Relaxed structures from a DFT study of W on Si's site in a stack of amorphous SiO2 between W(110) electrodes with 1.8 more O per nm²

They can include metastable forms and reference structures, such as a clean host or a free molecule. Learned potentials proposed many of the starting structures, and made any amorphous part.

A periodic cell (O88Si41W81), relaxed in r2SCAN:
210
Lattice="10.3903 0 0 -0.9665 10.9352 0 -0.2517 0.1854 28.5245" pbc="T T T"
W 7.393 0.635 0.009
W 4.785 1.219 0.046
W 7.185 3.407 0.041
W 4.381 6.801 0.004
W 1.411 10.182 0.02
W 9.876 2.633 0.077
W 1.915 4.669 0.094
W 7.031 6.111 0.108
W 1.586 7.497 0.091
W 9.468 8.02 0.104
W 4.126 9.534 0.083
W 9.213 10.766 0.058
W 3.582 0.308 2.219
W 0.953 0.946 2.24
W 8.674 1.651 2.2
W 6.02 2.364 2.237
W 3.375 3.019 2.237
W 0.702 3.673 2.239
W 8.454 4.37 2.229
W 5.762 5.075 2.226
W 3.128 5.763 2.237
W 8.211 7.09 2.214
W 5.532 7.817 2.24
W 2.888 8.505 2.241
W 7.952 9.839 2.208
W 0.474 6.406 2.252
W 0.234 9.161 2.259
W 5.297 10.56 2.27
W 7.473 0.631 4.484
W 4.812 1.315 4.495
W 2.167 1.987 4.48
W 9.895 2.667 4.497
W 7.235 3.357 4.462
W 4.561 4.047 4.484
W 1.919 4.723 4.484
W 9.655 5.414 4.452
W 6.994 6.081 4.464
W 4.323 6.789 4.466
W 1.683 7.46 4.482
W 9.415 8.149 4.476
W 6.755 8.824 4.456
W 4.074 9.535 4.492
W 1.436 10.197 4.487
W 9.168 10.884 4.477
W 0.955 0.954 6.747
W 8.697 1.662 6.74
W 0.72 3.698 6.693
W 8.448 4.374 6.711
W 5.797 5.092 6.68
W 0.48 6.417 6.736
W 8.215 7.141 6.671
W 5.53 7.823 6.654
W 2.88 8.484 6.725
W 0.253 9.137 6.719
W 7.982 9.884 6.701
W 5.31 10.547 6.747
W 3.623 0.28 6.764
W 6.032 2.331 6.764
W 3.377 3.03 6.752
W 3.112 5.774 6.754
W 9.677 5.378 8.817
W 6.99 6.113 8.835
W 6.748 8.765 8.815
W 2.05 1.979 8.913
W 7.266 3.376 8.86
W 4.266 6.846 8.85
W 9.404 8.141 8.918
W 1.51 10.12 8.914
W 9.216 10.802 8.884
W 4.826 1.321 9.041
W 9.852 2.7 8.977
W 4.627 4.063 8.962
W 4.139 9.45 8.981
W 7.436 0.6 9.081
W 1.888 4.631 9.061
W 1.626 7.483 9.196
O 3.093 0.677 10.092
O 6.337 4.631 10.307
O 3.789 5.5 10.279
O 0.461 1.471 10.431
O 8.248 2.448 10.519
O 4.489 2.758 10.643
Si 6.104 9.866 10.94
Si 7.566 7.743 10.98
O 1.436 7.369 11.143
O 9.243 7.567 11.228
W 3.084 3.858 11.257
O 4.429 9.576 11.319
Si 6.931 5.535 11.608
Si 0.706 1.821 12.034
O 6.94 8.882 12.044
Si 8.364 2.975 12.094
O 8.107 4.569 12.178
Si 0.201 7.534 12.167
O 2.054 2.665 12.255
O 9.866 2.693 12.57
O 5.757 5.729 12.678
O 3.261 4.98 12.836
Si 3.86 10.006 12.794
O 2.311 10.4 12.799
O 0.824 0.51 12.921
O 0.163 8.955 12.896
O 5.661 0.387 13.143
O 7.366 2.248 13.11
O 0.197 6.485 13.431
Si 0.841 10.288 13.434
Si 4.591 5.272 13.695
O 4.224 8.87 13.866
Si 6.745 1.103 14.061
O 5.108 3.972 14.486
O 6.894 10.995 14.606
O 4.38 6.414 14.806
O 2.105 7.718 14.75
Si 0.697 6.946 14.922
Si 3.689 7.849 14.98
O 0.873 10.309 15.05
O 5.998 1.731 15.356
O -0.332 7.997 15.601
Si 5.759 3.278 15.774
O 0.93 5.762 15.976
Si 8.536 0.154 16.081
O 7.252 3.862 16.108
Si -0.061 9.51 16.115
O 8.909 10.236 16.204
O 8.856 1.71 16.32
O 4.044 8.395 16.453
Si 8.462 3.138 16.928
O 9.839 3.948 16.929
O 4.757 3.408 17.029
Si 0.774 4.798 17.25
O 6.561 10.537 17.198
O 2.168 3.987 17.354
O 0.686 9.492 17.538
Si 4.149 8.001 18.016
O 5.162 0.401 18.098
Si 3.519 3.48 18.075
O 4.812 6.536 18.173
O 7.898 2.939 18.426
Si 5.572 10.541 18.444
O 2.65 8.072 18.65
O 3.181 2.019 18.662
O 0.518 5.493 18.699
O 5.147 9.017 18.782
Si 1.456 9.151 18.909
Si 4.054 0.797 19.226
O 4.003 4.397 19.329
O 6.595 4.998 19.499
Si 5.089 5.594 19.466
O 2.102 10.498 19.522
O 7.211 0.289 19.754
Si 7.643 3.789 19.772
O 0.389 8.593 19.982
Si 0.147 5.018 20.21
O 9.058 4.371 20.271
O 4.891 1.206 20.555
O 1.273 3.961 20.735
O 7.032 2.746 20.843
O 4.84 6.487 20.783
Si 6.478 1.223 20.871
O 0.136 6.282 21.198
Si 0.193 7.874 21.417
O 4.06 8.733 21.993
Si 5.042 7.432 22.074
O 9.199 8.359 22.1
Si 1.89 3.605 22.193
O 6.612 7.789 22.238
O 6.753 0.608 22.334
O 2.786 2.252 22.27
O 1.467 8.176 22.363
O 2.293 10.645 22.569
O 2.832 4.808 22.698
Si 2.703 9.11 22.814
O 9.22 1.401 22.875
Si 7.889 8.382 23.043
O 0.619 3.38 23.185
Si 7.982 0.46 23.359
Si 2.78 1.032 23.354
O 4.568 6.633 23.385
O 7.519 9.882 23.477
O 1.222 0.904 23.846
Si 0.034 2.004 23.795
Si 3.755 5.35 23.896
O 4.873 4.282 24.385
O 8.225 7.574 24.412
O 2.962 8.869 24.391
O 3.728 1.229 24.659
O 7.521 0.973 24.836
O 7.358 3.589 24.953
O 2.821 5.744 25.136
O 9.724 2.352 25.222
Si 8.137 2.3 25.523
Si 6.07 4.431 25.452
O 6.537 5.981 25.603
Si 7.902 6.843 25.806
Si 2.577 8.859 25.942
Si 3.401 1.023 26.28
O 1.593 7.6 26.336
O 1.831 10.287 26.308
O 1.961 1.861 26.44
O 9.119 5.931 26.365
Si 2.235 5.994 26.63
O 3.922 8.587 26.843
O 5.59 3.86 26.89
O 7.582 7.875 27.079
O 7.977 2.323 27.166
O 7.352 10.589 27.381
W 1.839 2.17 28.317
W 9.444 5.519 28.26
W 4.303 4.338 28.517
W 6.507 9.083 28.518

A periodic cell (O88Si41W81), relaxed in r2SCAN:
210
Lattice="10.3903 0 0 -0.9665 10.9352 0 -0.2517 0.1854 28.5245" pbc="T T T"
W 7.148 3.324 0.021
W 1.378 10.104 0.017
W 9.176 10.674 0.046
W 4.749 1.142 0.052
W 9.839 2.555 0.059
W 1.882 4.591 0.072
W 7.002 6.031 0.09
W 1.547 7.417 0.075
W 9.43 7.941 0.095
W 4.096 9.45 0.068
W 3.541 0.21 2.206
W 0.911 0.854 2.228
W 8.631 1.563 2.183
W 5.984 2.271 2.226
W 3.331 2.928 2.227
W 0.659 3.585 2.216
W 8.409 4.282 2.212
W 5.722 4.981 2.21
W 3.088 5.672 2.215
W 0.433 6.316 2.234
W 8.166 6.998 2.205
W 5.493 7.719 2.228
W 2.849 8.411 2.227
W 7.909 9.75 2.191
W 0.194 9.069 2.25
W 5.258 10.464 2.26
W 9.605 5.314 4.441
W 6.711 8.721 4.448
W 7.439 0.524 4.465
W 4.776 1.214 4.476
W 2.121 1.885 4.451
W 9.842 2.571 4.481
W 7.187 3.263 4.455
W 4.517 3.954 4.455
W 1.872 4.626 4.461
W 6.953 5.979 4.456
W 4.286 6.687 4.458
W 1.646 7.358 4.462
W 9.373 8.052 4.46
W 4.035 9.428 4.475
W 1.397 10.092 4.473
W 9.123 10.786 4.465
W 5.5 7.698 6.647
W 3.57 0.171 6.732
W 0.906 0.871 6.736
W 8.629 1.584 6.729
W 5.996 2.231 6.698
W 3.316 2.899 6.682
W 0.655 3.585 6.657
W 8.39 4.262 6.729
W 5.745 4.97 6.701
W 3.069 5.66 6.72
W 0.424 6.325 6.696
W 8.176 7.029 6.654
W 2.854 8.353 6.741
W 0.223 9.036 6.707
W 7.952 9.773 6.683
W 5.26 10.43 6.718
W 4.506 3.82 8.846
W 9.666 5.314 8.788
W 6.735 8.625 8.804
W 9.099 10.709 8.799
W 7.38 0.492 8.921
W 4.766 1.163 8.924
W 2.025 1.931 8.925
W 1.849 4.618 8.868
W 6.95 5.984 8.861
W 9.394 8.022 8.911
W 4.117 9.304 8.934
W 1.438 10.059 8.91
W 9.826 2.617 9.047
W 4.268 6.633 9.037
W 7.189 3.254 9.052
W 1.597 7.379 9.187
O 3.162 0.649 10.062
O 6.752 4.809 10.531
O 0.701 1.881 10.573
O 8.467 2.753 10.687
O 4.465 3.604 10.91
O 4.261 6.444 10.917
Si 6.1 9.902 10.862
O 1.469 7.61 11.133
Si 7.608 7.83 11.097
W 3.198 4.829 11.186
O 9.304 7.834 11.225
O 4.472 9.536 11.301
Si 7.153 5.666 11.906
O 7.002 9.084 12.028
Si 1.018 2.367 12.122
O 1.968 3.64 12.1
Si 0.264 7.932 12.165
Si 8.568 3.171 12.284
O 8.409 4.776 12.462
O 0.207 9.454 12.718
O 10.003 2.72 12.825
Si 4.103 9.977 12.837
O 1.631 1.137 12.939
O 5.973 0.361 13.001
O 6.003 5.714 13.011
O 2.579 10.359 12.995
O 3.327 5.507 13.064
O 7.452 2.43 13.173
O 0.3 6.915 13.44
Si 1.069 10.616 13.441
Si 4.683 5.441 13.903
O 4.535 8.89 13.935
Si 6.875 1.191 14.027
O 8.017 0.208 14.627
O 4.936 4.006 14.592
O 2.306 7.89 14.811
Si 0.871 7.167 14.952
O 0.886 10.553 15.046
O 4.607 6.535 15.096
Si 3.893 7.973 15.093
O 5.977 1.736 15.267
O -0.147 8.194 15.677
Si 5.718 3.261 15.768
O 1.036 5.907 15.934
Si 8.602 0.268 16.136
O 7.21 3.871 16.07
Si 0.043 9.724 16.154
O 8.972 10.352 16.309
O 8.915 1.815 16.418
O 4.152 8.623 16.545
O 9.816 4.143 16.782
Si 8.474 3.272 16.905
O 4.784 3.331 17.082
Si 0.808 4.882 17.156
O 6.56 10.631 17.186
O 2.166 3.997 17.257
O 0.823 9.756 17.564
Si 3.495 3.511 18.044
O 5.161 0.479 18.13
Si 4.205 8.15 18.087
O 4.836 6.671 18.207
O 7.964 3.135 18.426
Si 5.599 10.656 18.455
O 0.577 5.505 18.645
O 3.142 2.081 18.706
O 2.691 8.207 18.687
O 5.206 9.143 18.885
Si 1.509 9.299 18.947
Si 4.076 0.904 19.271
O 3.957 4.494 19.258
O 6.564 5.089 19.528
Si 5.054 5.668 19.458
O 7.265 0.459 19.719
O 2.167 10.593 19.656
Si 7.671 3.935 19.787
O 0.391 8.705 19.954
Si 0.202 5.079 20.168
O 9.067 4.56 20.287
O 4.945 1.381 20.556
O 1.26 3.963 20.722
O 4.764 6.502 20.807
Si 6.533 1.358 20.862
O 7.116 2.868 20.868
O 0.3 6.354 21.13
Si 0.231 7.937 21.372
O 4.105 8.764 22.03
Si 5.038 7.429 22.091
O 9.209 8.313 22.071
Si 1.879 3.624 22.183
O 6.624 7.723 22.226
O 6.783 0.675 22.3
O 2.803 2.29 22.288
O 1.476 8.28 22.335
O 2.381 10.703 22.593
O 2.806 4.842 22.682
Si 2.736 9.155 22.817
O 9.254 1.38 22.862
Si 7.899 8.347 23.011
O 0.618 3.384 23.186
Si 8.003 0.444 23.316
Si 2.809 1.068 23.368
O 4.559 6.64 23.409
O 7.511 9.856 23.393
O 1.249 0.912 23.842
Si 0.048 1.999 23.791
Si 3.749 5.342 23.882
O 4.86 4.252 24.339
O 8.225 7.572 24.406
O 2.95 8.853 24.392
O 3.732 1.247 24.697
O 7.546 0.911 24.811
O 7.337 3.526 24.934
O 2.826 5.7 25.143
O 9.718 2.332 25.216
Si 6.054 4.384 25.414
Si 8.129 2.246 25.503
O 6.532 5.932 25.549
Si 7.887 6.799 25.775
Si 2.546 8.801 25.932
Si 3.375 0.974 26.294
O 9.097 5.876 26.339
O 1.551 7.544 26.315
O 1.813 10.233 26.31
O 1.912 1.78 26.442
Si 2.183 5.932 26.611
O 3.885 8.5 26.837
O 5.569 3.833 26.859
O 7.944 2.241 27.146
O 7.548 7.798 27.071
O 7.31 10.508 27.366
W 9.413 5.436 28.225
W 1.806 2.094 28.308
W 7.103 0.743 28.511
W 4.274 4.246 28.497
W 4.094 6.907 28.517
W 6.471 9.002 28.503

A periodic cell (O88Si41W81), relaxed in r2SCAN:
210
Lattice="10.3903 0 0 -0.9665 10.9352 0 -0.2517 0.1854 28.5245" pbc="T T T"
W 7.361 0.674 0.005
W 7.156 3.439 0.036
W 4.35 6.84 0.008
W 1.374 10.218 0.019
W 4.753 1.262 0.051
W 9.838 2.663 0.076
W 1.886 4.707 0.094
W 7.006 6.151 0.103
W 1.553 7.534 0.09
W 9.433 8.056 0.102
W 4.086 9.574 0.089
W 9.178 10.798 0.06
W 3.537 0.347 2.218
W 0.91 0.983 2.24
W 8.63 1.688 2.201
W 5.979 2.403 2.238
W 3.33 3.058 2.234
W 0.658 3.711 2.236
W 8.41 4.413 2.229
W 5.718 5.11 2.226
W 3.085 5.803 2.236
W 8.163 7.13 2.217
W 5.491 7.851 2.239
W 2.843 8.547 2.24
W 7.907 9.876 2.208
W 0.432 6.446 2.252
W 0.19 9.198 2.264
W 5.256 10.595 2.268
W 7.423 0.673 4.484
W 4.766 1.356 4.486
W 2.121 2.032 4.474
W 9.84 2.716 4.489
W 7.182 3.399 4.462
W 4.511 4.093 4.481
W 1.868 4.768 4.479
W 9.601 5.461 4.453
W 6.943 6.124 4.474
W 4.274 6.836 4.46
W 1.636 7.503 4.491
W 9.367 8.195 4.476
W 6.708 8.87 4.465
W 4.029 9.581 4.489
W 1.39 10.242 4.492
W 9.122 10.928 4.482
W 0.894 1.006 6.734
W 8.639 1.709 6.742
W 3.312 3.058 6.74
W 0.651 3.753 6.683
W 8.38 4.428 6.719
W 5.717 5.131 6.684
W 0.415 6.478 6.731
W 8.157 7.18 6.678
W 5.476 7.866 6.652
W 2.835 8.54 6.732
W 0.211 9.192 6.738
W 7.935 9.923 6.698
W 3.559 0.32 6.756
W 5.974 2.387 6.762
W 3.05 5.815 6.75
W 5.255 10.6 6.75
W 9.617 5.428 8.818
W 6.889 6.151 8.85
W 6.705 8.807 8.801
W 2.046 2.138 8.9
W 7.17 3.424 8.857
W 1.826 4.781 8.944
W 4.223 6.904 8.858
W 9.366 8.191 8.919
W 1.503 10.217 8.935
W 9.183 10.866 8.887
W 9.809 2.766 8.957
W 4.117 9.508 9.007
W 7.479 0.636 9.086
W 4.863 1.319 9.051
W 4.454 4.054 9.073
W 1.572 7.59 9.201
O 3.387 5.545 10.084
O 2.969 0.866 10.206
O 6.173 4.609 10.328
O 0.361 1.487 10.377
O 8.165 2.428 10.46
Si 7.547 7.748 10.943
Si 6.145 9.887 10.949
O 5.144 1.537 11.126
O 1.395 7.396 11.147
W 3.696 2.627 11.199
O 9.212 7.534 11.213
O 4.482 9.681 11.35
Si 6.887 5.529 11.552
Si 0.658 1.859 11.98
O 1.943 2.788 12.033
O 6.963 8.877 12.037
Si 8.26 2.906 12.055
O 7.993 4.498 12.156
Si 0.159 7.537 12.171
O 9.756 2.623 12.552
O 4.243 3.844 12.558
O 5.79 5.906 12.668
O 2.305 10.31 12.804
O 0.888 0.549 12.856
O 0.077 8.964 12.882
Si 3.855 9.89 12.85
O 7.228 2.122 12.988
O 0.162 6.469 13.424
Si 0.812 10.275 13.41
Si 4.773 4.999 13.541
O 5.593 0.153 13.56
O 4.129 8.543 13.684
Si 6.753 1.078 14.12
O 3.694 5.997 14.204
O 7.984 0.13 14.584
O 5.56 4.358 14.772
Si 3.544 7.506 14.758
Si 0.597 6.898 14.948
O 1.963 7.757 14.858
O 0.791 10.291 15.025
O 6.144 1.873 15.391
O -0.452 7.944 15.59
Si 6.019 3.389 15.942
O 0.838 5.708 16.001
Si 8.605 0.158 16.077
Si -0.085 9.441 16.099
O 4.202 7.794 16.209
O 9.03 1.675 16.349
O 7.522 3.882 16.336
O 8.895 10.154 16.284
Si 8.691 3.044 17.086
O 6.537 10.618 17.128
O 4.951 3.421 17.156
O -0.275 3.75 17.162
Si 0.911 4.807 17.335
O 2.393 4.16 17.408
O 0.709 9.395 17.493
Si 4.226 7.781 17.829
O 5.145 0.325 18.05
Si 3.662 3.483 18.147
O 4.89 6.366 18.229
O 2.729 8.008 18.442
Si 5.555 10.459 18.356
O 5.2 8.891 18.485
O 3.223 1.999 18.619
O 8.073 2.776 18.55
O 0.59 5.529 18.761
Si 1.532 9.052 18.828
Si 4.058 0.743 19.184
O 4.125 4.285 19.487
O 2.126 10.42 19.459
O 6.7 4.889 19.575
Si 5.198 5.501 19.56
O 6.191 11.05 19.732
Si 7.74 3.671 19.852
O 0.519 8.462 19.942
O 9.135 4.306 20.346
Si 0.203 4.997 20.254
O 4.899 1.137 20.519
O 1.349 3.944 20.736
O 4.957 6.459 20.831
Si 6.485 1.096 20.851
O 7.085 2.606 20.874
O 0.174 6.239 21.272
Si 0.249 7.839 21.412
O 4.081 8.725 21.98
Si 5.09 7.443 22.101
O 9.244 8.359 22.058
Si 1.936 3.611 22.209
O 6.78 0.483 22.314
O 2.839 2.266 22.295
O 6.646 7.841 22.275
O 1.495 8.177 22.379
O 2.318 10.652 22.566
O 2.846 4.839 22.712
Si 2.732 9.117 22.814
O 9.221 1.429 22.856
Si 7.959 8.403 23.043
O 0.65 3.386 23.182
Si 8.013 0.451 23.348
Si 2.796 1.033 23.359
O 4.59 6.663 23.413
O 7.637 9.907 23.503
O 1.229 0.909 23.827
Si 0.042 2.015 23.781
Si 3.767 5.38 23.91
O 4.874 4.298 24.383
O 8.287 7.584 24.408
O 2.989 8.896 24.395
O 3.731 1.229 24.672
O 7.52 0.987 24.808
O 7.355 3.605 24.946
O 9.721 2.36 25.207
O 2.835 5.777 25.151
Si 6.075 4.459 25.443
Si 8.133 2.312 25.507
O 6.547 6.009 25.57
Si 7.909 6.868 25.797
Si 2.576 8.884 25.939
Si 3.386 1.042 26.287
O 1.581 7.632 26.329
O 1.822 10.307 26.311
O 1.946 1.881 26.436
O 9.109 5.947 26.375
Si 2.215 6.026 26.63
O 5.58 3.914 26.887
O 3.913 8.614 26.853
O 7.564 7.899 27.068
O 7.956 2.35 27.151
O 7.311 10.622 27.379
W 1.804 2.205 28.31
W 9.419 5.551 28.269
W 4.278 4.374 28.514
W 6.478 9.115 28.514

A periodic cell (O88Si41W81), relaxed in r2SCAN:
210
Lattice="10.3903 0 0 -0.9665 10.9352 0 -0.2517 0.1854 28.5245" pbc="T T T"
W 7.12 3.297 0.017
W 1.347 10.076 0.014
W 9.142 10.65 0.044
W 4.723 1.113 0.06
W 9.818 2.531 0.06
W 1.857 4.561 0.068
W 6.978 6.002 0.084
W 1.518 7.391 0.071
W 9.401 7.918 0.09
W 4.066 9.42 0.061
W 3.511 0.176 2.207
W 0.881 0.82 2.225
W 8.598 1.533 2.179
W 5.953 2.241 2.225
W 3.3 2.898 2.226
W 0.626 3.555 2.212
W 8.378 4.25 2.211
W 5.69 4.949 2.206
W 3.055 5.638 2.212
W 0.403 6.281 2.229
W 8.135 6.966 2.198
W 5.462 7.687 2.22
W 2.818 8.376 2.225
W 0.162 9.037 2.244
W 7.879 9.717 2.188
W 5.228 10.432 2.258
W 2.086 1.851 4.446
W 9.57 5.274 4.44
W 6.68 8.682 4.447
W 7.406 0.488 4.46
W 4.743 1.18 4.483
W 9.81 2.534 4.476
W 7.149 3.228 4.455
W 4.488 3.915 4.454
W 1.839 4.583 4.471
W 6.92 5.947 4.452
W 4.259 6.641 4.461
W 1.61 7.323 4.454
W 9.346 8.009 4.457
W 4.007 9.384 4.466
W 1.368 10.056 4.474
W 9.089 10.751 4.455
W 3.544 0.113 6.72
W 0.869 0.821 6.722
W 8.597 1.549 6.723
W 5.961 2.182 6.726
W 3.287 2.86 6.71
W 0.625 3.54 6.673
W 8.357 4.223 6.714
W 5.714 4.921 6.719
W 3.021 5.619 6.692
W 0.396 6.273 6.709
W 8.149 6.99 6.654
W 5.471 7.646 6.656
W 2.827 8.308 6.73
W 0.184 8.999 6.692
W 7.923 9.727 6.675
W 5.228 10.375 6.711
W 4.403 3.901 8.797
W 9.594 5.252 8.786
W 6.731 8.589 8.825
W 9.074 10.657 8.818
W 7.403 0.398 8.879
W 2.001 1.814 8.864
W 6.925 5.927 8.869
W 9.371 7.996 8.923
W 4.095 9.289 8.915
W 1.44 10.013 8.901
W 4.786 1.14 8.978
W 9.733 2.56 9.014
W 1.781 4.524 8.974
W 4.245 6.601 8.998
W 1.606 7.305 8.997
W 7.104 3.243 9.127
O 3.109 0.606 10.078
O 5.307 2.693 10.159
O 0.629 1.742 10.482
O 6.716 4.867 10.59
O 8.437 2.738 10.741
Si 6.108 9.893 10.863
O 4.369 6.532 10.991
W 2.718 5.715 11.143
Si 7.643 7.863 11.129
O 1.528 7.297 11.24
O 1.957 3.813 11.319
O 9.365 7.881 11.275
O 4.486 9.583 11.367
Si 1.137 2.494 11.862
Si 7.162 5.717 11.945
O 7.048 9.134 12.045
Si 0.329 7.965 12.179
Si 8.689 3.244 12.285
O 8.436 4.834 12.473
O 0.538 9.535 12.524
O -0.161 2.975 12.683
O 1.826 1.332 12.756
Si 4.229 10.072 12.906
O 6.215 0.379 13.005
O 3.327 5.286 13
O 6.013 5.726 13.058
O 2.771 10.618 13.204
O 7.735 2.448 13.309
Si 1.193 10.796 13.344
O 0.293 7.031 13.511
Si 4.668 5.375 13.872
O 4.604 8.917 13.96
Si 7.069 1.204 14.078
O 4.969 3.966 14.592
O 8.168 0.19 14.706
O 2.327 8.002 14.797
O 0.758 10.713 14.906
O 4.5 6.498 15.034
Si 0.895 7.288 15.011
Si 3.921 7.991 15.086
O 6.107 1.742 15.277
O -0.112 8.334 15.709
Si 5.773 3.255 15.775
O 1.081 6.029 15.989
O 7.231 3.925 16.107
Si 0.114 9.873 16.141
Si 8.675 0.311 16.237
O 8.927 1.872 16.479
O 4.214 8.601 16.545
O 9.069 10.464 16.506
O 9.864 4.202 16.698
Si 8.519 3.35 16.92
O 4.814 3.31 17.073
Si 0.842 4.928 17.149
O 2.205 4.043 17.229
O 6.598 10.649 17.229
O 1.028 9.886 17.475
Si 3.52 3.523 18.025
O 5.184 0.488 18.144
Si 4.24 8.159 18.096
O 4.86 6.677 18.22
O 8.077 3.254 18.462
Si 5.621 10.67 18.484
O 0.572 5.489 18.649
O 3.151 2.095 18.684
O 2.723 8.239 18.683
O 5.235 9.153 18.9
Si 1.561 9.361 18.911
O 3.981 4.495 19.245
Si 4.099 0.939 19.278
Si 5.062 5.678 19.477
O 6.576 5.121 19.567
O 7.281 0.489 19.74
O 2.205 10.624 19.689
Si 7.713 4.002 19.834
O 0.383 8.763 19.857
Si 0.226 5.12 20.191
O 9.077 4.659 20.38
O 4.97 1.455 20.546
O 1.265 3.991 20.747
O 4.735 6.509 20.816
Si 6.554 1.402 20.874
O 7.163 2.9 20.881
O 0.39 6.431 21.09
Si 0.24 8.012 21.298
O 9.206 8.327 22.01
O 4.123 8.782 22.041
Si 5.041 7.437 22.096
Si 1.881 3.653 22.211
O 6.633 7.71 22.2
O 6.787 0.708 22.308
O 2.827 2.335 22.316
O 1.464 8.416 22.256
O 2.467 10.769 22.614
O 2.789 4.885 22.706
Si 2.751 9.203 22.806
O 9.27 1.372 22.866
Si 7.909 8.34 22.978
O 0.618 3.391 23.205
Si 8.013 0.44 23.311
Si 2.838 1.107 23.388
O 4.574 6.655 23.421
O 7.508 9.847 23.358
O 1.271 0.92 23.833
Si 0.058 1.996 23.801
Si 3.762 5.358 23.894
O 4.866 4.248 24.316
O 8.235 7.564 24.377
O 2.901 8.835 24.374
O 3.735 1.281 24.733
O 7.56 0.884 24.812
O 7.331 3.498 24.929
O 9.718 2.318 25.224
O 2.865 5.71 25.172
Si 6.053 4.369 25.402
Si 8.127 2.225 25.507
O 6.538 5.916 25.519
Si 7.885 6.792 25.752
Si 2.516 8.786 25.921
Si 3.351 0.964 26.315
O 9.088 5.864 26.328
O 1.524 7.527 26.309
O 1.791 10.221 26.301
O 1.879 1.756 26.449
Si 2.175 5.923 26.621
O 5.554 3.828 26.846
O 3.858 8.487 26.821
O 7.533 7.785 27.048
O 7.923 2.215 27.145
O 7.284 10.482 27.363
W 9.385 5.42 28.215
W 1.779 2.068 28.317
W 7.074 0.716 28.512
W 4.248 4.215 28.49
W 4.067 6.881 28.515
W 6.442 8.97 28.494
